Relaxed structures from a DFT study of O on C's site at the C core of the basal 90° Shockley partial in SiC (P63mc)

They can include metastable forms and reference structures, such as a clean host or a free molecule. Learned potentials proposed many of the starting structures, and made any amorphous part.

The defect in the dipole's cell (C447OSi448, charge +2), relaxed in r2SCAN:
896
Lattice="19.5527 -20.1928 -1.5565 17.7566 20.1928 1.5522 0 0 12.3107" pbc="T T T"
Si 8.97 -2.388 -0.18
C 8.892 -5.498 -0.061
C 17.58 -17.965 -0.015
Si 19.368 -17.341 -0.011
C 19.454 -15.449 -0.012
Si 15.937 -14.795 -0.012
Si 21.238 -14.822 -0.015
C 15.969 -12.904 -0.012
C 21.282 -12.92 -0.016
Si 14.204 -12.275 -0.011
Si 19.509 -12.287 -0.013
Si 24.845 -12.304 -0.024
C 14.204 -10.4 -0.012
C 19.52 -10.395 -0.012
C 24.864 -10.397 -0.017
Si 12.429 -9.79 -0.013
Si 17.741 -9.766 -0.011
Si 23.08 -9.753 -0.014
Si 28.43 -9.758 -0.019
C 12.411 -7.913 -0.017
C 17.721 -7.872 -0.009
C 23.076 -7.844 -0.01
C 28.442 -7.833 -0.011
Si 8.883 -7.353 -0.034
Si 14.172 -7.285 -0.01
Si 19.49 -7.241 -0.008
Si 24.857 -7.196 -0.009
Si 30.234 -7.204 -0.018
C 14.131 -5.403 -0.005
C 19.437 -5.35 -0.006
C 24.829 -5.286 -0.003
C 30.261 -5.29 -0.022
Si 10.645 -4.884 -0.013
Si 5.407 -4.814 -0.022
Si 15.877 -4.752 -0.003
Si 21.203 -4.707 -0.007
Si 32.082 -4.689 -0.012
Si 26.619 -4.617 0.031
C 10.655 -3.041 0.002
C 5.491 -2.924 -0.02
C 15.775 -2.855 0.005
C 21.086 -2.81 -0.009
C 32.164 -2.785 -0.017
Si 13.995 -2.26 0.006
Si 3.787 -2.24 0.009
Si 19.27 -2.2 -0.003
Si 24.643 -2.115 0.013
Si 30.376 -2.107 -0.029
C 13.784 -0.361 0.035
C 19.054 -0.313 0.002
C 36.013 -0.304 -0.007
C 26.564 -2.684 0.092
C 4.055 -0.345 0.068
Si 5.923 0.238 0.116
Si 11.998 0.224 0.076
Si 27.171 0.538 0.371
Si 9.405 0.198 1.196
Si 10.578 2.883 1.223
C 8.072 -3.025 1.365
Si 25.08 0.535 1.405
C 8.947 2.098 1.397
C 20.233 -17.98 1.531
Si 22.036 -17.36 1.533
C 22.118 -15.465 1.526
C 16.806 -15.432 1.526
Si 18.581 -14.807 1.525
Si 23.911 -14.846 1.517
C 13.325 -12.881 1.528
C 18.622 -12.911 1.525
C 23.952 -12.938 1.517
Si 16.854 -12.281 1.526
Si 22.173 -12.292 1.523
C 11.548 -10.408 1.527
C 16.859 -10.397 1.527
C 22.19 -10.393 1.525
C 27.54 -10.411 1.519
Si 9.772 -9.807 1.524
Si 15.084 -9.777 1.528
Si 20.406 -9.761 1.527
Si 25.757 -9.752 1.523
C 9.765 -7.939 1.512
C 15.063 -7.891 1.528
C 20.391 -7.861 1.53
C 25.762 -7.833 1.528
Si 11.53 -7.326 1.528
Si 16.825 -7.259 1.53
Si 22.167 -7.225 1.53
Si 27.548 -7.186 1.533
C 6.257 -5.454 1.516
C 11.51 -5.458 1.533
C 16.773 -5.37 1.534
C 22.119 -5.33 1.532
C 27.557 -5.269 1.546
Si 8.027 -4.879 1.458
Si 13.245 -4.791 1.533
Si 18.53 -4.728 1.534
Si 23.893 -4.675 1.534
Si 29.385 -4.655 1.532
C 2.89 -2.87 1.54
C 13.171 -2.889 1.549
C 18.414 -2.833 1.538
C 23.776 -2.781 1.537
C 29.455 -2.76 1.533
Si 6.369 -2.36 1.524
Si 11.404 -2.312 1.538
Si 16.617 -2.223 1.545
Si 21.941 -2.175 1.535
Si 33.117 -2.173 1.526
C 1.347 -0.316 1.549
C 21.692 -0.293 1.533
C 33.361 -0.281 1.5
Si 19.898 0.327 1.543
Si 35.161 0.336 1.523
Si 29.927 0.395 1.524
C 3.355 2.195 1.548
C 19.723 2.22 1.545
Si 5.173 2.802 1.54
Si 21.472 2.865 1.542
Si 31.857 2.894 1.543
C 5.245 4.699 1.53
C 10.678 4.676 1.518
C 16.062 4.706 1.543
C 21.395 4.749 1.546
C 31.92 4.78 1.543
Si 7.04 5.319 1.5
Si 12.478 5.319 1.526
Si 17.843 5.356 1.544
Si 28.426 5.459 1.548
C 7.075 7.232 1.521
C 12.441 7.216 1.54
C 17.795 7.248 1.544
C 23.117 7.284 1.548
C 28.425 7.324 1.543
Si 10.653 7.859 1.535
Si 16.014 7.87 1.542
Si 21.342 7.888 1.545
Si 26.651 7.916 1.549
C 10.657 9.768 1.539
C 16.005 9.76 1.544
C 21.328 9.766 1.543
C 26.643 9.779 1.539
Si 14.23 10.403 1.542
Si 19.559 10.397 1.543
Si 24.868 10.384 1.541
C 14.251 12.306 1.545
C 19.572 12.287 1.544
C 24.867 12.254 1.535
Si 16.04 12.93 1.546
Si 21.347 12.898 1.542
C 16.096 14.823 1.548
C 21.389 14.782 1.542
Si 17.891 15.449 1.548
Si 27.662 -2.092 1.608
C 11.165 -0.364 1.624
C 16.39 -0.332 1.566
Si 3.149 0.302 1.565
Si 14.579 0.27 1.586
C 14.355 2.166 1.565
C 30.083 2.288 1.558
C 24.91 2.387 1.553
Si 16.166 2.822 1.553
Si 26.663 2.992 1.603
C 26.664 4.848 1.574
Si 23.148 5.405 1.552
C 18.006 17.346 1.554
Si 16.256 17.994 1.551
C 28.156 -0.24 1.737
C 6.746 -0.519 1.753
C 8.276 -0.519 2.462
Si 8.806 -2.361 2.906
Si 8.882 -7.341 3.046
C 8.879 -5.475 3.021
Si 24.684 -2.119 3.045
C 24.409 -0.237 3.002
C 30.82 -0.249 3.015
Si 7.924 2.737 2.972
C 7.948 4.644 3.018
C 17.575 -17.964 3.064
Si 19.364 -17.34 3.067
C 19.451 -15.447 3.065
Si 15.948 -14.781 3.066
Si 21.236 -14.82 3.063
C 15.976 -12.896 3.066
C 21.281 -12.919 3.062
Si 14.207 -12.277 3.068
Si 19.507 -12.287 3.065
Si 24.848 -12.307 3.054
C 14.206 -10.402 3.067
C 19.519 -10.395 3.066
C 24.866 -10.399 3.061
Si 12.431 -9.795 3.065
Si 17.74 -9.767 3.067
Si 23.082 -9.754 3.064
Si 28.431 -9.758 3.062
C 12.418 -7.923 3.061
C 17.72 -7.873 3.069
C 23.076 -7.845 3.068
C 28.442 -7.833 3.072
Si 14.174 -7.287 3.065
Si 19.489 -7.243 3.069
Si 24.858 -7.198 3.068
Si 30.234 -7.205 3.074
C 14.134 -5.404 3.068
C 19.435 -5.352 3.073
C 24.832 -5.29 3.069
C 30.263 -5.291 3.083
Si 5.408 -4.819 3.064
Si 10.619 -4.835 3.052
Si 15.878 -4.752 3.074
Si 21.201 -4.709 3.071
Si 32.088 -4.697 3.073
Si 26.622 -4.62 3.075
C 5.497 -2.938 3.072
C 10.577 -2.927 3.061
C 15.775 -2.853 3.084
C 21.081 -2.816 3.073
C 32.184 -2.803 3.078
C 26.572 -2.688 3.079
Si 13.991 -2.267 3.095
Si 3.783 -2.249 3.079
Si 19.268 -2.202 3.077
Si 30.413 -2.111 3.069
C 3.975 -0.348 3.107
C 19.046 -0.316 3.076
C 36.003 -0.302 3.074
Si 5.762 0.238 3.142
Si 0.503 0.321 3.091
Si 17.256 0.306 3.092
Si 22.556 0.36 3.051
Si 32.563 0.361 3.051
C 6.077 2.134 3.062
C 17.069 2.201 3.087
C 22.353 2.247 3.083
C 32.71 2.255 3.076
C 27.526 2.377 3.149
Si 13.555 2.789 3.12
Si 18.833 2.844 3.082
Si 24.072 2.93 3.103
Si 34.484 2.871 3.075
Si 29.277 2.999 3.093
C 13.35 4.643 3.081
C 18.739 4.729 3.082
C 24.029 4.802 3.102
C 29.299 4.852 3.083
Si 9.736 5.284 3.063
Si 15.168 5.33 3.084
Si 20.504 5.375 3.084
Si 25.783 5.446 3.108
Si 31.069 5.437 3.082
C 9.757 7.199 3.071
C 15.114 7.226 3.082
C 20.461 7.262 3.083
C 25.769 7.313 3.092
Si 7.971 7.868 3.065
Si 13.332 7.862 3.081
Si 18.685 7.88 3.082
Si 23.994 7.905 3.086
Si 29.31 7.919 3.083
C 13.33 9.761 3.081
C 18.671 9.764 3.082
C 23.983 9.772 3.08
Si 11.553 10.42 3.079
Si 16.9 10.399 3.082
Si 22.211 10.391 3.081
C 11.568 12.34 3.083
C 16.918 12.295 3.083
C 22.217 12.272 3.08
Si 18.7 12.918 3.083
Si 23.99 12.868 3.074
Si 13.367 12.952 3.083
C 13.412 14.849 3.084
C 18.754 14.807 3.086
Si 20.538 15.427 3.084
Si 15.222 15.467 3.086
C 15.329 17.365 3.088
Si 18.91 17.979 3.093
C 13.704 -0.361 3.158
Si 11.858 0.129 3.239
O 11.789 2.026 3.278
Si 27.876 0.565 3.443
Si 8.336 0.199 4.283
C 8.06 -3.002 4.496
Si 29.97 0.54 4.473
C 8.831 2.074 4.472
C 20.232 -17.978 4.604
Si 22.034 -17.357 4.606
C 22.117 -15.463 4.599
C 16.803 -15.434 4.605
Si 18.58 -14.809 4.605
Si 23.911 -14.845 4.591
C 13.322 -12.888 4.607
C 18.622 -12.912 4.604
C 23.951 -12.937 4.592
Si 16.855 -12.281 4.606
Si 22.173 -12.292 4.599
C 11.549 -10.408 4.604
C 16.859 -10.396 4.607
C 22.19 -10.394 4.603
C 27.54 -10.413 4.596
Si 9.773 -9.809 4.599
Si 15.084 -9.776 4.606
Si 20.407 -9.76 4.605
Si 25.758 -9.752 4.6
C 9.766 -7.942 4.585
C 15.062 -7.889 4.606
C 20.393 -7.859 4.608
C 25.761 -7.831 4.606
Si 11.528 -7.325 4.591
Si 16.825 -7.259 4.608
Si 22.17 -7.222 4.607
Si 27.544 -7.177 4.611
C 6.258 -5.46 4.597
C 11.508 -5.454 4.585
C 16.773 -5.371 4.612
C 22.126 -5.325 4.609
C 27.535 -5.245 4.625
Si 8.02 -4.87 4.557
Si 13.252 -4.806 4.609
Si 18.53 -4.729 4.613
Si 23.904 -4.668 4.607
Si 29.339 -4.604 4.608
C 2.893 -2.864 4.62
C 13.186 -2.918 4.621
C 18.414 -2.834 4.617
C 23.81 -2.766 4.6
C 29.338 -2.631 4.605
Si 11.421 -2.382 4.633
Si 6.374 -2.303 4.608
Si 16.62 -2.224 4.624
Si 21.953 -2.173 4.605
Si 33.128 -2.174 4.608
C 1.362 -0.317 4.639
C 16.411 -0.334 4.631
C 21.693 -0.293 4.582
C 33.362 -0.282 4.606
Si 19.897 0.326 4.606
Si 35.159 0.337 4.616
Si 25.12 0.387 4.601
C 3.371 2.189 4.63
C 14.407 2.172 4.641
C 19.719 2.219 4.62
C 24.957 2.285 4.634
C 30.14 2.391 4.622
Si 5.197 2.786 4.623
Si 16.187 2.826 4.632
Si 21.466 2.866 4.619
Si 31.891 2.937 4.617
C 10.669 4.581 4.581
C 5.254 4.688 4.61
C 16.071 4.709 4.622
C 21.392 4.751 4.622
C 26.661 4.835 4.65
C 31.94 4.809 4.618
Si 7.051 5.302 4.585
Si 12.457 5.295 4.625
Si 17.847 5.359 4.622
Si 23.142 5.417 4.628
Si 28.425 5.448 4.632
C 7.078 7.221 4.599
C 12.434 7.204 4.615
C 17.797 7.25 4.621
C 23.113 7.292 4.625
C 28.425 7.317 4.624
Si 10.653 7.857 4.61
Si 16.015 7.87 4.621
Si 21.34 7.891 4.622
Si 26.651 7.915 4.627
C 10.657 9.767 4.615
C 16.005 9.761 4.619
C 21.327 9.768 4.62
C 26.643 9.777 4.617
Si 14.23 10.405 4.619
Si 19.558 10.397 4.621
Si 24.868 10.385 4.618
C 14.251 12.308 4.621
C 19.571 12.286 4.622
C 24.867 12.258 4.612
Si 16.041 12.931 4.622
Si 21.346 12.897 4.62
C 16.096 14.824 4.624
C 21.389 14.78 4.621
Si 17.891 15.451 4.625
C 18.005 17.349 4.631
Si 16.253 17.995 4.629
Si 27.38 -2.064 4.674
C 6.599 -0.401 4.684
Si 3.178 0.298 4.664
Si 14.618 0.273 4.663
Si 10.666 2.68 4.671
Si 26.669 2.974 4.676
C 11.031 -0.52 4.846
C 26.894 -0.233 4.799
C 9.492 -0.55 5.505
Si 8.974 -2.391 5.972
C 17.58 -17.965 6.14
Si 19.368 -17.341 6.143
C 19.454 -15.449 6.142
Si 15.937 -14.795 6.143
Si 21.238 -14.822 6.14
C 15.969 -12.904 6.144
C 21.282 -12.92 6.139
Si 14.204 -12.275 6.144
Si 19.509 -12.287 6.142
Si 24.848 -12.305 6.13
C 14.204 -10.4 6.144
C 19.52 -10.395 6.143
C 24.865 -10.398 6.138
Si 12.429 -9.791 6.143
Si 17.741 -9.766 6.145
Si 23.081 -9.754 6.142
Si 28.431 -9.758 6.136
C 12.411 -7.914 6.139
C 17.721 -7.872 6.147
C 23.076 -7.844 6.146
C 28.442 -7.833 6.144
Si 8.883 -7.354 6.121
Si 14.172 -7.286 6.146
Si 19.49 -7.242 6.147
Si 24.857 -7.197 6.146
Si 30.234 -7.204 6.136
C 8.891 -5.5 6.093
C 19.437 -5.351 6.15
C 30.261 -5.29 6.133
Si 10.645 -4.891 6.14
Si 5.407 -4.814 6.134
Si 21.203 -4.707 6.148
Si 32.082 -4.689 6.143
C 5.493 -2.924 6.136
C 21.087 -2.811 6.147
C 32.164 -2.785 6.138
Si 30.376 -2.107 6.126
C 24.233 -0.261 6.105
C 36.013 -0.304 6.148
C 30.643 -0.216 6.079
Si 22.492 0.351 6.132
Si 32.497 0.371 6.124
C 11.698 2.116 6.142
Si 7.951 2.725 6.088
C 7.959 4.641 6.114
Si 9.753 5.278 6.141
C 9.761 7.199 6.141
Si 7.974 7.865 6.14
C 14.131 -5.405 6.151
C 24.829 -5.286 6.152
Si 15.878 -4.753 6.153
Si 26.619 -4.617 6.186
C 10.655 -3.051 6.151
C 15.777 -2.858 6.162
C 26.564 -2.684 6.247
Si 13.997 -2.264 6.169
Si 3.789 -2.239 6.165
Si 19.271 -2.2 6.154
Si 24.644 -2.115 6.168
C 13.791 -0.368 6.194
C 4.059 -0.344 6.223
C 19.058 -0.313 6.157
Si 12.007 0.219 6.249
Si 0.498 0.323 6.165
Si 17.252 0.307 6.175
C 6.109 2.139 6.172
C 17.071 2.201 6.171
C 22.344 2.246 6.154
C 32.698 2.257 6.155
C 27.514 2.355 6.228
Si 13.479 2.802 6.172
Si 18.833 2.841 6.164
Si 24.067 2.934 6.156
Si 29.268 2.947 6.176
Si 34.48 2.868 6.157
C 13.384 4.685 6.157
C 18.74 4.728 6.161
C 24.026 4.804 6.16
C 29.292 4.821 6.169
Si 15.167 5.343 6.162
Si 20.504 5.374 6.162
Si 25.783 5.443 6.182
Si 31.062 5.425 6.16
C 15.123 7.237 6.159
C 20.462 7.262 6.161
C 25.768 7.311 6.168
Si 13.337 7.861 6.156
Si 18.685 7.88 6.161
Si 23.994 7.904 6.164
Si 29.31 7.92 6.16
C 13.332 9.761 6.155
C 18.671 9.765 6.16
C 23.983 9.772 6.158
Si 11.555 10.416 6.155
Si 16.899 10.399 6.159
Si 22.211 10.39 6.159
C 11.574 12.329 6.161
C 16.918 12.296 6.161
C 22.217 12.271 6.158
Si 13.369 12.949 6.162
Si 18.7 12.919 6.161
Si 23.991 12.865 6.153
C 13.418 14.846 6.166
C 18.754 14.809 6.163
Si 20.538 15.429 6.163
Si 15.225 15.466 6.165
C 15.336 17.363 6.168
Si 18.912 17.98 6.173
Si 5.931 0.24 6.275
Si 27.17 0.538 6.527
Si 9.406 0.2 7.358
C 8.074 -3.025 7.518
Si 8.028 -4.879 7.614
Si 25.079 0.535 7.561
C 8.971 2.094 7.559
C 20.232 -17.98 7.685
Si 22.035 -17.361 7.685
C 22.118 -15.465 7.679
C 16.806 -15.432 7.681
Si 18.581 -14.807 7.68
Si 23.911 -14.847 7.669
C 13.325 -12.881 7.684
C 18.622 -12.912 7.68
C 23.952 -12.938 7.671
Si 16.855 -12.281 7.681
Si 22.174 -12.293 7.677
C 11.548 -10.408 7.683
C 16.859 -10.397 7.682
C 22.19 -10.393 7.68
C 27.538 -10.408 7.674
Si 9.772 -9.807 7.68
Si 15.084 -9.777 7.683
Si 20.406 -9.761 7.683
Si 25.757 -9.75 7.677
C 9.764 -7.94 7.668
C 15.063 -7.892 7.683
C 20.391 -7.861 7.686
C 25.762 -7.831 7.684
Si 11.529 -7.327 7.683
Si 16.825 -7.259 7.686
Si 22.167 -7.225 7.685
Si 27.548 -7.185 7.688
C 6.257 -5.454 7.671
C 11.509 -5.461 7.688
C 16.774 -5.371 7.69
C 22.119 -5.33 7.688
C 27.557 -5.268 7.701
Si 13.244 -4.792 7.69
Si 18.53 -4.728 7.69
Si 23.893 -4.675 7.689
Si 29.385 -4.655 7.687
C 2.89 -2.87 7.695
C 13.17 -2.896 7.703
C 18.414 -2.833 7.693
C 23.776 -2.781 7.692
C 29.455 -2.76 7.688
Si 6.371 -2.36 7.681
Si 11.401 -2.318 7.69
Si 16.617 -2.221 7.703
Si 21.941 -2.175 7.69
Si 33.118 -2.173 7.681
C 1.347 -0.317 7.703
C 16.395 -0.332 7.72
C 21.693 -0.293 7.688
C 33.361 -0.281 7.655
Si 3.15 0.302 7.719
Si 19.898 0.327 7.7
Si 35.161 0.336 7.678
Si 29.927 0.395 7.679
C 3.356 2.195 7.7
C 14.384 2.176 7.714
C 19.724 2.22 7.702
C 30.083 2.288 7.714
C 24.909 2.387 7.708
Si 5.178 2.799 7.691
Si 10.746 2.763 7.675
Si 16.162 2.823 7.708
Si 21.472 2.866 7.698
Si 31.857 2.894 7.699
C 5.247 4.698 7.683
C 10.688 4.658 7.677
C 16.068 4.711 7.7
C 21.395 4.75 7.702
C 26.664 4.848 7.73
C 31.92 4.78 7.698
Si 7.047 5.313 7.655
Si 12.471 5.322 7.696
Si 17.843 5.358 7.7
Si 23.148 5.405 7.707
Si 28.425 5.459 7.704
C 7.077 7.229 7.675
C 12.443 7.225 7.694
C 17.797 7.25 7.699
C 23.117 7.284 7.703
C 28.425 7.324 7.699
Si 10.655 7.857 7.686
Si 16.016 7.873 7.699
Si 21.343 7.888 7.7
Si 26.65 7.916 7.704
C 10.656 9.769 7.692
C 16.006 9.763 7.698
C 21.328 9.766 7.698
C 26.643 9.779 7.695
Si 14.23 10.404 7.697
Si 19.559 10.397 7.699
Si 24.867 10.383 7.696
C 14.251 12.307 7.7
C 19.571 12.287 7.699
C 24.866 12.253 7.691
Si 16.04 12.93 7.701
Si 21.347 12.898 7.697
C 16.096 14.823 7.703
C 21.39 14.782 7.698
Si 17.892 15.45 7.704
C 18.006 17.346 7.709
Si 16.256 17.994 7.706
Si 27.662 -2.092 7.763
C 11.156 -0.421 7.754
Si 14.582 0.281 7.75
Si 26.662 2.992 7.758
C 6.748 -0.522 7.912
C 28.156 -0.24 7.893
C 8.28 -0.526 8.626
Si 8.809 -2.361 9.062
Si 7.924 2.723 9.114
C 17.576 -17.964 9.22
Si 19.365 -17.34 9.222
C 19.452 -15.448 9.22
Si 15.948 -14.782 9.221
Si 21.236 -14.821 9.217
C 15.976 -12.896 9.222
C 21.281 -12.92 9.217
Si 14.207 -12.277 9.224
Si 19.508 -12.287 9.22
Si 24.847 -12.305 9.208
C 14.206 -10.402 9.223
C 19.519 -10.395 9.222
C 24.865 -10.398 9.216
Si 12.431 -9.795 9.221
Si 17.74 -9.767 9.223
Si 23.081 -9.754 9.219
Si 28.43 -9.755 9.215
C 12.417 -7.923 9.218
C 17.72 -7.873 9.225
C 23.076 -7.844 9.223
C 28.441 -7.831 9.227
Si 8.882 -7.341 9.202
Si 14.174 -7.286 9.221
Si 19.489 -7.242 9.225
Si 24.858 -7.197 9.223
Si 30.234 -7.204 9.229
C 8.879 -5.476 9.177
C 14.134 -5.405 9.224
C 19.435 -5.352 9.228
C 24.832 -5.289 9.225
C 30.263 -5.29 9.238
Si 5.408 -4.819 9.22
Si 10.618 -4.834 9.209
Si 15.877 -4.75 9.229
Si 21.201 -4.708 9.227
Si 32.088 -4.697 9.229
Si 26.622 -4.62 9.231
C 5.498 -2.939 9.227
C 10.576 -2.933 9.218
C 15.772 -2.853 9.238
C 21.081 -2.816 9.228
C 32.184 -2.803 9.233
C 26.572 -2.688 9.234
Si 13.986 -2.253 9.247
Si 3.783 -2.249 9.234
Si 19.268 -2.201 9.233
Si 24.684 -2.119 9.201
Si 30.413 -2.111 9.225
C 19.046 -0.315 9.232
C 36.002 -0.302 9.229
C 24.409 -0.237 9.158
C 30.82 -0.249 9.17
Si 0.502 0.321 9.246
Si 17.254 0.309 9.247
Si 22.556 0.36 9.207
Si 32.564 0.361 9.207
C 6.066 2.132 9.215
C 11.665 2.118 9.237
C 17.069 2.203 9.244
C 22.353 2.247 9.239
C 32.711 2.255 9.231
Si 13.46 2.788 9.249
Si 18.829 2.844 9.238
Si 34.484 2.871 9.23
Si 29.277 2.999 9.249
C 7.95 4.643 9.171
C 13.376 4.681 9.235
C 18.74 4.73 9.238
C 29.299 4.852 9.238
Si 9.747 5.292 9.203
Si 15.162 5.34 9.238
Si 20.503 5.375 9.239
Si 31.069 5.437 9.237
C 9.755 7.21 9.223
C 15.121 7.238 9.237
C 20.462 7.263 9.239
C 25.769 7.313 9.247
Si 7.972 7.871 9.217
Si 13.336 7.866 9.234
Si 18.685 7.88 9.237
Si 23.994 7.904 9.242
Si 29.31 7.919 9.238
C 13.331 9.766 9.236
C 18.671 9.765 9.237
C 23.983 9.772 9.236
Si 11.553 10.422 9.232
Si 16.9 10.401 9.237
Si 22.211 10.391 9.237
C 11.568 12.341 9.238
C 16.918 12.297 9.239
C 22.217 12.272 9.235
Si 18.7 12.918 9.239
Si 23.99 12.868 9.229
Si 13.366 12.952 9.238
C 13.412 14.85 9.24
C 18.754 14.808 9.241
Si 20.538 15.427 9.239
Si 15.222 15.467 9.241
C 15.33 17.365 9.243
Si 18.911 17.979 9.248
C 13.7 -0.365 9.303
C 3.973 -0.349 9.262
Si 5.761 0.239 9.297
Si 11.828 0.213 9.349
C 27.526 2.377 9.304
Si 24.071 2.93 9.258
C 24.029 4.802 9.257
Si 25.783 5.446 9.263
Si 27.876 0.565 9.599
Si 8.334 0.207 10.446
Si 29.97 0.54 10.628
C 8.786 2.085 10.647
Si 23.91 -14.844 10.746
C 23.951 -12.936 10.748
C 9.766 -7.941 10.741
Si 11.528 -7.323 10.748
C 11.507 -5.452 10.743
Si 8.02 -4.869 10.713
C 8.06 -3.002 10.654
C 21.692 -0.293 10.738
Si 10.654 2.7 10.704
Si 7.046 5.306 10.727
C 20.231 -17.978 10.76
Si 22.033 -17.357 10.762
C 22.117 -15.463 10.755
C 16.804 -15.434 10.76
Si 18.581 -14.809 10.76
C 13.322 -12.888 10.762
C 18.622 -12.912 10.76
Si 16.855 -12.281 10.761
Si 22.173 -12.292 10.755
C 11.549 -10.408 10.76
C 16.859 -10.396 10.762
C 22.19 -10.393 10.758
C 27.537 -10.408 10.751
Si 9.773 -9.808 10.755
Si 15.084 -9.775 10.761
Si 20.407 -9.76 10.76
Si 25.756 -9.749 10.755
C 15.062 -7.889 10.762
C 20.393 -7.859 10.763
C 25.76 -7.829 10.762
Si 16.825 -7.258 10.764
Si 22.169 -7.222 10.763
Si 27.543 -7.176 10.767
C 6.258 -5.46 10.753
C 16.772 -5.37 10.768
C 22.126 -5.325 10.765
C 27.535 -5.244 10.78
Si 13.25 -4.801 10.762
Si 18.529 -4.728 10.768
Si 23.904 -4.668 10.763
Si 29.339 -4.604 10.764
C 2.892 -2.865 10.775
C 13.183 -2.915 10.774
C 18.412 -2.833 10.772
C 23.809 -2.766 10.755
C 29.338 -2.631 10.76
Si 11.419 -2.366 10.786
Si 6.374 -2.302 10.763
Si 16.617 -2.221 10.776
Si 21.952 -2.173 10.76
Si 33.128 -2.174 10.763
Si 27.38 -2.064 10.829
C 6.594 -0.401 10.839
C 1.361 -0.317 10.794
C 16.405 -0.331 10.785
C 33.362 -0.282 10.761
Si 3.175 0.297 10.818
Si 14.603 0.284 10.8
Si 19.895 0.327 10.761
Si 35.159 0.337 10.771
Si 25.12 0.387 10.757
C 3.365 2.189 10.785
C 14.394 2.18 10.788
C 19.717 2.219 10.777
C 24.957 2.285 10.789
C 30.141 2.391 10.777
Si 5.186 2.787 10.77
Si 16.166 2.827 10.78
Si 21.464 2.865 10.776
Si 31.891 2.937 10.772
Si 26.669 2.974 10.832
C 10.646 4.626 10.752
C 5.25 4.689 10.763
C 16.071 4.713 10.776
C 21.391 4.751 10.778
C 26.661 4.835 10.805
C 31.94 4.809 10.774
Si 12.452 5.306 10.763
Si 17.845 5.359 10.776
Si 23.141 5.417 10.784
Si 28.425 5.448 10.787
C 7.077 7.226 10.752
C 12.433 7.216 10.771
C 17.798 7.251 10.776
C 23.113 7.292 10.781
C 28.425 7.317 10.779
Si 10.653 7.866 10.759
Si 16.017 7.874 10.774
Si 21.34 7.891 10.778
Si 26.651 7.915 10.783
C 10.656 9.773 10.77
C 16.006 9.764 10.776
C 21.326 9.768 10.776
C 26.643 9.777 10.772
Si 14.23 10.406 10.774
Si 19.557 10.397 10.776
Si 24.868 10.385 10.773
C 14.25 12.31 10.777
C 19.571 12.286 10.777
C 24.867 12.257 10.768
Si 16.04 12.931 10.778
Si 21.346 12.898 10.775
C 16.096 14.824 10.78
C 21.389 14.78 10.776
Si 17.891 15.451 10.781
C 18.005 17.349 10.786
Si 16.253 17.995 10.784
C 11.028 -0.529 11.003
C 26.894 -0.233 10.955
C 9.488 -0.543 11.676
C 30.643 -0.216 12.235
Si 7.905 2.736 12.206
C 24.233 -0.261 12.261
Si 0.498 0.323 12.321
Si 17.246 0.307 12.325
Si 22.492 0.351 12.287
Si 32.497 0.371 12.279
C 6.088 2.141 12.33
C 11.69 2.127 12.295
C 17.06 2.2 12.325
C 22.344 2.246 12.309
C 32.699 2.257 12.31
Si 13.475 2.81 12.306
Si 18.828 2.841 12.319
Si 24.066 2.934 12.311
Si 29.268 2.947 12.331
Si 34.48 2.868 12.312
C 7.946 4.65 12.268
C 13.379 4.689 12.308
C 18.738 4.727 12.317
C 24.026 4.804 12.315
C 29.292 4.821 12.324
Si 9.726 5.32 12.256
Si 15.167 5.344 12.309
Si 20.503 5.373 12.317
Si 25.783 5.443 12.337
Si 31.062 5.425 12.315
C 9.754 7.22 12.3
C 15.122 7.238 12.312
C 20.461 7.261 12.317
C 25.768 7.311 12.323
Si 7.966 7.875 12.296
Si 13.336 7.863 12.308
Si 18.684 7.879 12.316
Si 23.994 7.904 12.319
Si 29.31 7.92 12.316
C 13.332 9.761 12.312
C 18.671 9.764 12.316
C 23.983 9.772 12.313
Si 11.555 10.417 12.311
Si 16.899 10.399 12.315
Si 22.211 10.391 12.314
C 11.574 12.329 12.316
C 16.918 12.296 12.317
C 22.217 12.271 12.313
Si 13.369 12.949 12.318
Si 18.7 12.919 12.316
Si 23.991 12.865 12.308
C 13.418 14.846 12.322
C 18.753 14.809 12.318
Si 20.538 15.429 12.318
Si 15.225 15.466 12.32
C 15.336 17.363 12.323
Si 18.912 17.979 12.328
C 27.514 2.355 12.383
